Relaxed surfaces of Pd3MnCu4 (Pmm2)

Miller indices refer to the conventional cell with roughly a = 3.8 Å, b = 3.8 Å, c = 7.3 Å. A slab's termination, or an adsorbate's site, needn't be the most stable one. Unless it was free, the lattice is the bulk crystal's, which may come from another functional.

A (112) slab (20 Cu, 5 Mn and 15 Pd atoms, net moment 23.4 μB), relaxed in r2SCAN with the first 8 atoms held:
40
Lattice="5.4713 0 0 -0.02 8.9385 0 0 0 22.9936" pbc="T T F"
Cu 1.393 0.009 11.467
Cu 4.128 0.009 11.467
Pd 0.02 2.247 11.469
Pd 2.756 2.249 11.471
Mn 1.383 4.512 11.493
Cu 4.118 4.532 11.508
Cu 0.01 6.791 11.527
Pd 2.746 6.759 11.503
Pd -0.004 5.605 7.122
Pd 2.745 5.595 7.116
Mn 1.374 7.822 7.143
Pd 2.74 1.115 7.247
Cu 1.339 3.305 7.201
Cu 4.14 3.309 7.177
Cu 4.086 7.853 7.244
Cu 5.446 1.164 7.319
Cu 1.39 1.67 9.32
Cu 4.109 1.665 9.338
Pd 0.007 3.92 9.315
Pd 2.749 3.912 9.299
Cu 1.387 6.182 9.317
Mn 4.108 6.16 9.307
Pd 0.017 8.396 9.351
Cu 2.732 8.439 9.381
Pd 0.039 0.576 13.639
Pd 2.763 0.581 13.641
Mn 4.12 2.841 13.643
Pd 0.017 5.107 13.639
Cu 4.114 7.29 13.64
Cu 1.396 2.86 13.658
Cu 2.761 5.128 13.661
Cu 1.394 7.288 13.661
Cu 0.027 3.467 15.73
Cu 1.414 5.639 15.722
Cu 4.112 5.629 15.746
Mn 1.404 1.171 15.849
Cu 4.171 1.212 15.776
Pd 2.769 3.439 15.773
Pd 0.013 7.828 15.807
Pd 2.771 7.841 15.81

A (001) slab (8 Cu, 2 Mn and 6 Pd atoms, net moment 8.9 μB), relaxed in r2SCAN with the first 8 atoms held:
16
Lattice="3.8617 0 0 0 3.8759 0 0 0 26.7485" pbc="T T F"
Mn 1.931 0 10.717
Cu 0 1.938 10.742
Pd 0 0 12.5
Cu 1.931 1.938 12.54
Cu 1.931 0 14.209
Cu 0 1.938 14.208
Pd 0 0 15.98
Pd 1.931 1.938 15.982
Cu 1.931 0 7.171
Cu 0 1.938 7.196
Pd 0 0 8.905
Pd 1.931 1.938 8.905
Mn 1.931 0 17.794
Cu 0 1.938 17.835
Cu 1.931 1.938 19.49
Pd 0 0 19.563
